Relaxed structures from a DFT study of Pb on Ge's site at the coherent twin boundary on (111) in Ge (Fd-3m)

They can include metastable forms, forms that only their symmetry keeps from distorting, and reference structures, such as a clean host or a free molecule. Many lattices were held, and may come from another functional. Learned potentials proposed many of the starting structures, and made any amorphous part.

A periodic cell with the fault and a point defect at one site (239 Ge and 1 Pb atoms), relaxed in r2SCAN:
240
Lattice="12.0491 -6.9566 0 0 13.9131 0 0 0 32.8123" pbc="T T T"
Ge 10.02 -3.468 2.413
Ge 4.017 -0.002 2.448
Ge 8.03 0.003 2.442
Ge 12.045 -0.003 2.443
Ge 2.007 3.481 2.448
Ge 6.042 3.489 2.413
Ge 10.042 3.477 2.442
Ge 4.017 6.954 2.442
Ge 8.032 6.959 2.442
Ge 12.045 6.954 2.448
Ge 2.006 10.412 2.413
Ge 6.019 10.433 2.442
Ge 12.021 -4.622 3.227
Ge 4.042 2.334 3.227
Ge 2.007 12.722 3.227
Ge 8.029 -4.635 3.261
Ge 6.026 -1.161 3.264
Ge 10.036 -1.158 3.261
Ge 8.035 2.322 3.261
Ge 2.008 5.8 3.264
Ge 6.028 5.798 3.261
Ge 10.038 5.796 3.264
Ge 0 9.271 3.261
Ge 4.014 9.271 3.261
Ge 11.898 -4.554 5.662
Ge 6.015 -1.156 5.721
Ge 10.014 -1.139 5.719
Ge 8.06 2.327 5.719
Ge 12.038 2.286 5.719
Ge 4.159 2.403 5.663
Ge 2.005 5.79 5.721
Ge 6.045 5.818 5.719
Ge 10.043 5.799 5.721
Ge 4.019 9.244 5.719
Ge 7.998 9.284 5.719
Ge 2.004 12.583 5.663
Ge 8.023 -2.315 6.543
Ge 12.017 -2.282 6.542
Ge 6.069 1.167 6.542
Ge 10.038 1.159 6.547
Ge 8.037 4.641 6.543
Ge 12.029 4.591 6.542
Ge 4.044 4.675 6.542
Ge 2.005 8.108 6.543
Ge 6.022 8.116 6.547
Ge 9.99 8.123 6.542
Ge 4.031 11.55 6.542
Pb 2.005 1.159 6.554
Ge 10.039 -5.795 9.025
Ge 8.03 -2.319 9.023
Ge 12.045 -2.321 9.025
Ge 6.021 1.161 9.025
Ge 10.038 1.159 9.027
Ge 4.015 4.636 9.025
Ge 8.03 4.638 9.023
Ge 2.005 8.116 9.023
Ge 6.022 8.115 9.026
Ge 0 11.593 9.025
Ge 4.011 11.593 9.025
Ge 2.005 1.159 9.212
Ge 6.021 -1.16 9.845
Ge 10.037 -1.161 9.85
Ge 8.029 2.319 9.85
Ge 12.046 2.318 9.85
Ge 2.005 5.796 9.845
Ge 6.021 5.796 9.85
Ge 10.038 5.797 9.845
Ge 4.012 9.274 9.85
Ge 8.029 9.275 9.85
Ge 12.023 -4.626 9.893
Ge 4.034 2.33 9.893
Ge 2.004 12.728 9.893
Ge 8.031 -4.636 12.307
Ge 12.029 -4.627 12.338
Ge 6.023 -1.159 12.303
Ge 10.037 -1.16 12.307
Ge 4.034 2.33 12.338
Ge 8.033 2.321 12.307
Ge 2.007 5.796 12.303
Ge 6.026 5.797 12.307
Ge 10.041 5.798 12.303
Ge 0 9.273 12.307
Ge 4.014 9.273 12.307
Ge 2.007 12.731 12.338
Ge 10.025 -3.471 13.146
Ge 4.016 -0.002 13.128
Ge 8.03 0.001 13.123
Ge 12.047 -0.003 13.123
Ge 2.006 3.479 13.128
Ge 6.037 3.486 13.146
Ge 10.041 3.478 13.123
Ge 4.015 6.954 13.123
Ge 8.032 6.958 13.123
Ge 12.046 6.955 13.129
Ge 2.006 10.418 13.146
Ge 6.021 10.435 13.123
Ge 6.024 -3.478 15.582
Ge 10.034 -3.474 15.598
Ge 4.018 -0.001 15.585
Ge 8.032 0 15.582
Ge 2.009 3.48 15.585
Ge 6.033 3.483 15.598
Ge 10.043 3.479 15.582
Ge 0.001 6.955 15.582
Ge 4.017 6.955 15.582
Ge 8.034 6.957 15.582
Ge 12.048 6.955 15.585
Ge 2.009 10.425 15.598
Ge 10.04 -5.797 16.403
Ge 8.026 -2.316 16.409
Ge 2.008 1.159 16.4
Ge 6.025 1.159 16.403
Ge 10.041 1.159 16.399
Ge -0.001 4.638 16.403
Ge 4.017 4.637 16.403
Ge 8.039 4.641 16.408
Ge 2.008 8.108 16.408
Ge 6.024 8.115 16.399
Ge 0 11.592 16.403
Ge 4.016 11.593 16.403
Ge 10.042 -5.797 18.86
Ge 4.019 -2.319 18.86
Ge 8.031 -2.317 18.864
Ge 2.01 1.16 18.857
Ge 6.027 1.159 18.86
Ge 10.043 1.16 18.857
Ge 0.002 4.639 18.86
Ge 4.018 4.639 18.86
Ge 8.038 4.64 18.864
Ge 2.01 8.112 18.864
Ge 6.027 8.116 18.857
Ge 0.002 11.594 18.86
Ge 8.033 -4.638 19.675
Ge 2.01 -1.16 19.674
Ge 6.024 -1.158 19.68
Ge 10.042 -1.159 19.675
Ge 0.001 2.319 19.674
Ge 4.018 2.319 19.674
Ge 8.035 2.319 19.675
Ge 2.01 5.795 19.68
Ge 6.026 5.797 19.675
Ge 10.044 5.798 19.68
Ge 0.001 9.274 19.675
Ge 4.018 9.274 19.675
Ge 8.037 -4.637 22.13
Ge 2.012 -1.158 22.128
Ge 6.027 -1.158 22.133
Ge 10.045 -1.158 22.13
Ge 0.004 2.32 22.128
Ge 4.02 2.32 22.128
Ge 8.037 2.32 22.13
Ge 2.012 5.797 22.133
Ge 6.028 5.798 22.129
Ge 10.045 5.799 22.133
Ge 0.004 9.276 22.13
Ge 4.02 9.276 22.129
Ge 6.027 -3.478 22.95
Ge 0.004 0.001 22.949
Ge 6.027 3.479 22.95
Ge 10.044 -3.478 22.95
Ge 4.018 0.001 22.95
Ge 8.036 0.001 22.951
Ge 2.011 3.477 22.95
Ge 10.044 3.478 22.95
Ge 0.002 6.957 22.95
Ge 4.02 6.957 22.95
Ge 8.035 6.957 22.95
Ge 2.011 10.436 22.95
Ge 6.028 -3.478 25.427
Ge 10.045 -3.478 25.428
Ge 0.005 0.002 25.426
Ge 4.018 0.002 25.427
Ge 8.037 0.001 25.428
Ge 2.012 3.477 25.427
Ge 6.028 3.479 25.427
Ge 10.044 3.479 25.427
Ge 0.003 6.958 25.427
Ge 4.02 6.958 25.427
Ge 8.036 6.958 25.427
Ge 2.012 10.436 25.428
Ge 8.037 -4.636 26.248
Ge 2.012 -1.158 26.249
Ge 6.027 -1.157 26.244
Ge 10.046 -1.158 26.248
Ge 0.005 2.32 26.249
Ge 4.02 2.32 26.249
Ge 8.037 2.32 26.249
Ge 2.013 5.797 26.244
Ge 6.029 5.798 26.248
Ge 10.047 5.799 26.244
Ge 0.004 9.277 26.248
Ge 4.021 9.277 26.248
Ge 8.034 -4.637 28.703
Ge 2.01 -1.159 28.704
Ge 6.023 -1.158 28.697
Ge 10.042 -1.159 28.703
Ge 0.002 2.319 28.704
Ge 4.018 2.319 28.704
Ge 8.035 2.319 28.703
Ge 2.01 5.793 28.696
Ge 6.027 5.797 28.703
Ge 10.046 5.799 28.696
Ge 0.002 9.275 28.703
Ge 4.018 9.275 28.703
Ge 10.044 -5.797 29.519
Ge 4.019 -2.318 29.519
Ge 8.03 -2.315 29.512
Ge 2.011 1.16 29.523
Ge 6.027 1.159 29.519
Ge 10.043 1.16 29.521
Ge 0.003 4.638 29.519
Ge 4.018 4.638 29.519
Ge 8.041 4.641 29.512
Ge 2.011 8.111 29.512
Ge 6.027 8.117 29.521
Ge 0.002 11.595 29.519
Ge 10.041 -5.796 31.976
Ge 4.015 -2.319 31.976
Ge 8.023 -2.313 31.966
Ge 2.008 1.159 31.982
Ge 6.024 1.16 31.976
Ge 10.041 1.159 31.979
Ge -0.001 4.636 31.976
Ge 4.017 4.637 31.976
Ge 8.043 4.643 31.966
Ge 2.008 8.104 31.966
Ge 6.025 8.116 31.979
Ge 0.001 11.594 31.976
Ge 6.023 -3.477 32.796
Ge 10.029 -3.471 32.775
Ge 0 0 32.8
Ge 4.018 0 32.8
Ge 8.032 0.002 32.796
Ge 2.009 3.479 32.8
Ge 6.038 3.486 32.775
Ge 10.044 3.479 32.796
Ge 0 6.954 32.796
Ge 4.018 6.954 32.796
Ge 8.036 6.958 32.796
Ge 2.009 10.42 32.775

A periodic cell with the fault and a point defect at one site (239 Ge and 1 Pb atoms), relaxed in r2SCAN:
240
Lattice="12.0491 -6.9566 0 0 13.9131 0 0 0 32.8123" pbc="T T T"
Ge 6.023 -3.476 2.444
Ge 10.041 -3.48 2.444
Ge 4.015 -0.028 2.402
Ge 8.036 -0.003 2.446
Ge 1.983 3.492 2.403
Ge 6.047 3.492 2.403
Ge 10.037 3.477 2.444
Ge 0 6.955 2.444
Ge 4.015 6.962 2.446
Ge 8.029 6.955 2.444
Ge 12.043 6.953 2.446
Ge 2.006 10.436 2.444
Ge 4.015 2.319 3.075
Ge 8.032 -4.638 3.261
Ge 2.004 -1.157 3.266
Ge 6.027 -1.157 3.266
Ge 10.045 -1.162 3.268
Ge -0.001 2.315 3.266
Ge 8.032 2.315 3.266
Ge 2.011 5.799 3.265
Ge 6.02 5.8 3.266
Ge 10.036 5.795 3.269
Ge -0.001 9.275 3.261
Ge 4.015 9.28 3.269
Ge 12 -4.644 5.726
Ge 6.048 -1.198 5.726
Ge 10.045 -1.164 5.727
Pb 4.014 2.318 5.715
Ge 8.077 2.313 5.727
Ge 12.047 2.318 5.717
Ge 1.986 5.838 5.726
Ge 6.041 5.839 5.726
Ge 10.031 5.792 5.727
Ge 4.014 9.282 5.727
Ge 8.03 9.275 5.717
Ge 1.978 12.715 5.726
Ge 8.052 -2.342 6.546
Ge 10.07 1.152 6.546
Ge 12.026 4.614 6.546
Ge 1.998 8.145 6.546
Ge 6.032 8.146 6.546
Ge 10.008 8.108 6.546
Ge 4.014 -2.313 6.553
Ge 1.86 1.075 6.606
Ge 6.17 1.074 6.607
Ge 0.003 4.633 6.553
Ge 8.025 4.634 6.553
Ge 4.014 4.808 6.607
Ge 4.014 -2.317 9.034
Ge 8.034 -2.323 9.027
Ge 10.044 1.158 9.027
Ge 0 4.636 9.033
Ge 8.028 4.636 9.034
Ge 12.043 4.633 9.027
Ge 2.004 8.121 9.027
Ge 6.024 8.121 9.027
Ge 10.034 8.114 9.027
Ge 1.978 1.143 9.063
Ge 6.05 1.143 9.064
Ge 4.014 4.669 9.064
Ge 4.013 2.318 9.822
Ge 12.032 -4.636 9.869
Ge 6.026 -1.174 9.869
Ge 10.039 -1.161 9.851
Ge 8.044 2.32 9.869
Ge 12.046 2.318 9.855
Ge 1.996 5.807 9.869
Ge 6.031 5.807 9.869
Ge 10.037 5.796 9.851
Ge 4.013 9.275 9.851
Ge 8.03 9.274 9.855
Ge 2 12.739 9.869
Ge 8.032 -4.638 12.31
Ge 12.04 -4.634 12.319
Ge 6.024 -1.168 12.319
Ge 10.039 -1.159 12.308
Ge 4.015 2.319 12.286
Ge 8.04 2.322 12.319
Ge 2 5.802 12.319
Ge 6.03 5.802 12.319
Ge 10.04 5.797 12.308
Ge -0.001 9.276 12.31
Ge 4.015 9.275 12.308
Ge 2.006 12.745 12.319
Ge 10.034 -3.475 13.133
Ge 4.015 0.001 13.12
Ge 8.031 -0.001 13.127
Ge 12.042 0.003 13.133
Ge 2.008 3.477 13.12
Ge 6.021 3.477 13.119
Ge 10.044 3.481 13.133
Ge 4.014 6.956 13.127
Ge 8.036 6.959 13.133
Ge 12.047 6.956 13.127
Ge 2.007 10.429 13.133
Ge 6.022 10.428 13.133
Ge 10.039 -3.477 15.588
Ge 0 0 15.584
Ge 4.017 0.002 15.579
Ge 8.033 0 15.584
Ge 12.047 0.002 15.588
Ge 2.01 3.478 15.579
Ge 6.023 3.478 15.578
Ge 10.043 3.48 15.588
Ge 4.016 6.957 15.584
Ge 8.035 6.958 15.588
Ge 2.008 10.433 15.588
Ge 6.025 10.432 15.588
Ge 10.042 -5.796 16.404
Ge 4.016 -2.318 16.399
Ge 8.031 -2.318 16.404
Ge 2.008 1.159 16.399
Ge 6.024 1.159 16.399
Ge 10.039 1.16 16.404
Ge 0 4.637 16.399
Ge 4.016 4.637 16.399
Ge 8.031 4.637 16.399
Ge 2.007 8.114 16.404
Ge 6.024 8.114 16.404
Ge 0.001 11.595 16.404
Ge 10.043 -5.796 18.86
Ge 4.018 -2.317 18.856
Ge 8.034 -2.318 18.86
Ge 2.01 1.16 18.856
Ge 6.026 1.16 18.856
Ge 10.042 1.16 18.86
Ge 0.002 4.638 18.856
Ge 4.018 4.638 18.856
Ge 8.033 4.638 18.856
Ge 2.01 8.116 18.86
Ge 6.026 8.116 18.86
Ge 0.002 11.596 18.86
Ge 8.034 -4.638 19.675
Ge 2.01 -1.159 19.674
Ge 6.024 -1.159 19.674
Ge 10.042 -1.16 19.674
Ge 0.002 2.32 19.674
Ge 4.017 2.319 19.674
Ge 8.032 2.32 19.674
Ge 2.009 5.796 19.674
Ge 6.025 5.796 19.674
Ge 10.04 5.797 19.674
Ge 0.001 9.276 19.675
Ge 4.017 9.277 19.674
Ge 8.036 -4.636 22.128
Ge 2.013 -1.158 22.128
Ge 6.027 -1.158 22.128
Ge 10.045 -1.159 22.128
Ge 0.004 2.321 22.128
Ge 4.02 2.32 22.128
Ge 8.035 2.321 22.128
Ge 2.011 5.797 22.128
Ge 6.028 5.797 22.128
Ge 10.044 5.798 22.128
Ge 0.003 9.277 22.128
Ge 4.02 9.277 22.128
Ge 6.027 -3.477 22.948
Ge 10.043 -3.478 22.949
Ge 0.003 0.001 22.946
Ge 8.035 0.001 22.945
Ge 6.026 3.479 22.95
Ge 10.043 3.479 22.949
Ge 0.002 6.957 22.948
Ge 4.019 6.957 22.945
Ge 8.035 6.957 22.949
Ge 2.01 10.436 22.949
Ge 4.019 0.001 22.95
Ge 2.011 3.479 22.95
Ge 6.027 -3.478 25.426
Ge 10.043 -3.477 25.426
Ge 0.005 0.002 25.422
Ge 4.019 0.001 25.428
Ge 8.034 0.002 25.421
Ge 2.011 3.479 25.428
Ge 6.027 3.479 25.427
Ge 10.044 3.479 25.426
Ge 0.002 6.958 25.425
Ge 4.019 6.955 25.421
Ge 8.036 6.958 25.426
Ge 2.011 10.435 25.426
Ge 8.037 -4.636 26.248
Ge 2.012 -1.158 26.246
Ge 6.029 -1.158 26.246
Ge 10.041 -1.156 26.242
Ge 0.004 2.32 26.246
Ge 4.02 2.321 26.25
Ge 8.037 2.32 26.246
Ge 2.012 5.799 26.246
Ge 6.028 5.799 26.246
Ge 10.048 5.801 26.242
Ge 0.004 9.277 26.248
Ge 4.02 9.273 26.242
Ge 8.034 -4.637 28.703
Ge 2.009 -1.16 28.7
Ge 6.026 -1.16 28.7
Ge 10.036 -1.155 28.694
Ge 0 2.32 28.7
Ge 4.018 2.319 28.705
Ge 8.035 2.32 28.7
Ge 2.009 5.798 28.7
Ge 6.027 5.798 28.7
Ge 10.049 5.801 28.695
Ge 0.001 9.276 28.703
Ge 4.018 9.268 28.694
Ge 10.044 -5.796 29.52
Ge 8.034 -2.318 29.52
Ge 12.044 -2.314 29.504
Ge 2.009 1.159 29.518
Ge 6.028 1.159 29.518
Ge 10.043 1.161 29.52
Ge 4.018 4.641 29.518
Ge 8.043 4.643 29.504
Ge 2.01 8.116 29.52
Ge 6.027 8.116 29.52
Ge 0.003 11.595 29.52
Ge 4.019 11.586 29.504
Ge 10.041 -5.795 31.979
Ge 8.031 -2.319 31.979
Ge 12.035 -2.311 31.956
Ge 2.007 1.159 31.975
Ge 6.026 1.159 31.976
Ge 10.041 1.161 31.979
Ge 4.016 4.639 31.976
Ge 8.047 4.645 31.956
Ge 2.007 8.115 31.979
Ge 6.026 8.115 31.979
Ge 0.002 11.594 31.979
Ge 4.016 11.578 31.956
Ge 6.024 -3.479 32.796
Ge 10.041 -3.476 32.796
Ge 0 0 32.798
Ge 4.017 -0.022 32.766
Ge 8.034 0 32.798
Ge 1.99 3.49 32.766
Ge 6.045 3.49 32.767
Ge 10.042 3.481 32.796
Ge -0.001 6.956 32.796
Ge 4.017 6.958 32.798
Ge 8.035 6.956 32.796
Ge 2.01 10.434 32.796

A periodic cell with the fault and a point defect at one site (239 Ge and 1 Pb atoms), relaxed in r2SCAN:
240
Lattice="12.0491 -6.9566 0 0 13.9131 0 0 0 32.8123" pbc="T T T"
Ge 10.011 -3.469 2.445
Ge 4.016 -0.17 2.384
Ge 0.003 0.003 2.445
Ge 8.029 0.003 2.444
Ge 12.026 0.02 2.445
Ge 10.069 3.488 2.445
Ge 1.859 3.564 2.385
Ge 6.172 3.564 2.385
Ge 4.016 6.953 2.445
Ge 8.054 6.978 2.445
Ge 2 10.406 2.445
Ge 6.03 10.407 2.445
Ge 8.032 -4.637 3.267
Ge 12.002 -4.632 3.264
Ge 6.044 -1.2 3.264
Ge 10.035 -1.156 3.267
Pb 4.016 2.32 3.26
Ge 8.079 2.324 3.264
Ge 1.982 5.835 3.264
Ge 6.052 5.836 3.264
Ge 10.047 5.802 3.267
Ge 0 9.276 3.267
Ge 4.016 9.269 3.267
Ge 1.989 12.712 3.264
Ge 8.031 -4.637 5.724
Ge 2.011 -1.16 5.725
Ge 6.018 -1.16 5.725
Ge 10.035 -1.157 5.724
Ge -0.001 2.324 5.725
Ge 8.029 2.324 5.725
Ge 12.047 2.319 5.724
Ge 2.003 5.794 5.725
Ge 6.026 5.794 5.725
Ge 10.043 5.8 5.725
Ge 4.014 9.271 5.724
Ge 4.014 2.319 5.898
Ge 10.041 -5.794 6.548
Ge 8.029 -2.318 6.548
Ge 10.039 1.163 6.548
Ge 2.006 8.114 6.548
Ge 6.025 8.114 6.548
Ge 0.002 11.595 6.548
Ge 12.044 -2.316 6.551
Ge 1.986 1.148 6.59
Ge 6.045 1.148 6.589
Ge 8.036 4.641 6.551
Ge 4.015 4.663 6.589
Ge 4.015 11.591 6.551
Ge 10.039 -5.797 9.028
Ge 4.015 -2.317 9.032
Ge 8.032 -2.319 9.028
Ge 10.041 1.16 9.028
Ge 0 4.638 9.032
Ge 8.031 4.638 9.032
Ge 12.047 4.638 9.028
Ge 2.007 8.118 9.028
Ge 6.024 8.118 9.028
Ge 1.99 1.151 9.059
Ge 6.04 1.151 9.059
Ge 4.015 4.657 9.059
Ge 8.03 -4.638 9.85
Ge 4.014 2.319 9.847
Ge 12.047 2.319 9.85
Ge 12.038 -4.635 9.864
Ge 6.025 -1.168 9.864
Ge 10.039 -1.159 9.851
Ge 8.04 2.322 9.864
Ge 1.999 5.804 9.864
Ge 6.029 5.804 9.864
Ge 10.039 5.797 9.851
Ge 4.014 9.276 9.85
Ge 2.004 12.745 9.864
Ge 8.032 -4.637 12.306
Ge 12.044 -4.634 12.316
Ge 6.024 -1.164 12.316
Ge 10.04 -1.159 12.307
Ge 4.016 2.319 12.303
Ge 8.037 2.322 12.316
Ge 2.003 5.8 12.316
Ge 6.029 5.801 12.316
Ge 10.041 5.798 12.307
Ge 0 9.276 12.306
Ge 4.016 9.275 12.307
Ge 2.008 12.749 12.316
Ge 12.048 -6.956 13.126
Ge 10.036 -3.476 13.129
Ge 4.015 0.001 13.125
Ge 8.032 0 13.126
Ge 12.044 0.002 13.129
Ge 2.007 3.478 13.125
Ge 6.023 3.478 13.124
Ge 10.044 3.481 13.129
Ge 4.015 6.957 13.126
Ge 8.035 6.959 13.129
Ge 2.007 10.431 13.129
Ge 6.023 10.43 13.129
Ge 10.039 -3.477 15.585
Ge 0 0 15.583
Ge 4.016 0 15.582
Ge 8.033 0 15.583
Ge 12.047 0.001 15.584
Ge 2.008 3.478 15.582
Ge 6.024 3.478 15.582
Ge 10.043 3.48 15.585
Ge 4.016 6.957 15.583
Ge 8.035 6.958 15.585
Ge 2.008 10.433 15.585
Ge 6.025 10.433 15.584
Ge 10.041 -5.797 16.401
Ge 4.016 -2.32 16.398
Ge 8.031 -2.319 16.401
Ge 2.008 1.159 16.399
Ge 6.024 1.159 16.399
Ge 10.039 1.16 16.401
Ge -0.001 4.638 16.398
Ge 4.016 4.637 16.399
Ge 8.033 4.638 16.398
Ge 2.007 8.114 16.401
Ge 6.024 8.114 16.401
Ge 0.001 11.594 16.401
Ge 10.043 -5.797 18.858
Ge 4.017 -2.32 18.855
Ge 8.033 -2.319 18.858
Ge 2.009 1.159 18.856
Ge 6.025 1.159 18.856
Ge 10.041 1.16 18.858
Ge 0.001 4.638 18.855
Ge 4.017 4.637 18.856
Ge 8.034 4.638 18.855
Ge 2.009 8.115 18.858
Ge 6.025 8.115 18.858
Ge 0.002 11.594 18.858
Ge 8.033 -4.638 19.673
Ge 2.01 -1.16 19.672
Ge 6.023 -1.16 19.672
Ge 10.041 -1.16 19.672
Ge 0.001 2.319 19.672
Ge 4.017 2.318 19.672
Ge 8.032 2.319 19.672
Ge 2.008 5.795 19.672
Ge 6.025 5.795 19.672
Ge 10.041 5.796 19.672
Ge 0 9.275 19.673
Ge 4.017 9.275 19.672
Ge 8.036 -4.638 22.126
Ge 2.012 -1.16 22.126
Ge 6.026 -1.16 22.126
Ge 10.043 -1.16 22.126
Ge 0.003 2.32 22.126
Ge 4.019 2.318 22.127
Ge 8.035 2.32 22.126
Ge 2.01 5.796 22.126
Ge 6.028 5.796 22.126
Ge 10.043 5.797 22.127
Ge 0.003 9.275 22.126
Ge 4.019 9.275 22.126
Ge 6.026 -3.479 22.947
Ge 10.043 -3.479 22.947
Ge 0.003 0 22.942
Ge 4.018 0 22.949
Ge 8.033 0 22.942
Ge 2.011 3.477 22.949
Ge 6.026 3.477 22.948
Ge 10.043 3.477 22.947
Ge 0.002 6.956 22.947
Ge 4.018 6.954 22.942
Ge 8.034 6.956 22.947
Ge 2.01 10.434 22.947
Ge 6.026 -3.479 25.424
Ge 10.043 -3.479 25.424
Ge 0.005 0.001 25.417
Ge 4.018 0 25.426
Ge 8.031 0.001 25.418
Ge 2.011 3.477 25.426
Ge 6.026 3.477 25.426
Ge 10.043 3.478 25.425
Ge 0.002 6.956 25.424
Ge 4.018 6.952 25.418
Ge 8.035 6.956 25.425
Ge 2.01 10.434 25.425
Ge 8.035 -4.638 26.246
Ge 2.01 -1.159 26.244
Ge 6.028 -1.159 26.244
Ge 10.038 -1.157 26.237
Ge 0.003 2.318 26.244
Ge 4.019 2.319 26.249
Ge 8.035 2.318 26.244
Ge 2.012 5.797 26.245
Ge 6.026 5.797 26.244
Ge 10.049 5.8 26.237
Ge 0.003 9.275 26.246
Ge 4.019 9.269 26.237
Ge 8.034 -4.638 28.701
Ge 2.01 -1.16 28.699
Ge 6.025 -1.16 28.699
Ge 10.032 -1.154 28.688
Ge 0.001 2.319 28.699
Ge 4.017 2.318 28.705
Ge 8.034 2.319 28.699
Ge 2.008 5.796 28.699
Ge 6.026 5.796 28.699
Ge 10.052 5.802 28.689
Ge 0.001 9.275 28.701
Ge 4.017 9.263 28.689
Ge 10.044 -5.796 29.518
Ge 8.032 -2.319 29.518
Ge 12.038 -2.312 29.496
Ge 2.009 1.159 29.522
Ge 6.027 1.159 29.522
Ge 10.041 1.161 29.518
Ge 4.018 4.638 29.522
Ge 8.047 4.645 29.496
Ge 2.009 8.114 29.518
Ge 6.027 8.113 29.518
Ge 0.004 11.594 29.518
Ge 4.018 11.579 29.496
Ge 12.029 -2.308 31.945
Ge 8.053 4.649 31.946
Ge 4.016 11.571 31.946
Ge 10.041 -5.794 31.977
Ge 8.03 -2.32 31.977
Ge 2.005 1.158 31.982
Ge 6.028 1.158 31.982
Ge 10.041 1.163 31.977
Ge 4.016 4.641 31.982
Ge 2.006 8.114 31.977
Ge 6.027 8.114 31.977
Ge 0.003 11.593 31.977
Ge 10.039 -3.475 32.796
Ge 4.017 -0.032 32.76
Ge 8.036 -0.001 32.798
Ge 12.046 0.001 32.796
Ge 1.981 3.495 32.76
Ge 6.053 3.495 32.76
Ge 10.044 3.481 32.796
Ge 4.017 6.96 32.798
Ge 8.037 6.958 32.796
Ge 12.047 6.955 32.798
Ge 2.01 10.431 32.796
Ge 6.024 10.431 32.796
